Relaxed crystal structures

Ge3SiO8 (P3221), relaxed in r2SCAN0:
{"group": "P3_221", "cell": {"a": 9.957, "c": 5.571}, "sites": [["Ge", "3a", 0.2693, 0, "2/3"], ["Ge", "6c", 0.228, 0.7306, 0.014], ["Si", "3a", 0.7763, 0, "2/3"], ["O", "6c", 0.0552, 0.7109, 0.1116], ["O", "6c", 0.0612, 0.2003, 0.0976], ["O", "6c", 0.1457, 0.4454, 0.4373], ["O", "6c", 0.1967, 0.5522, 0.92]]}
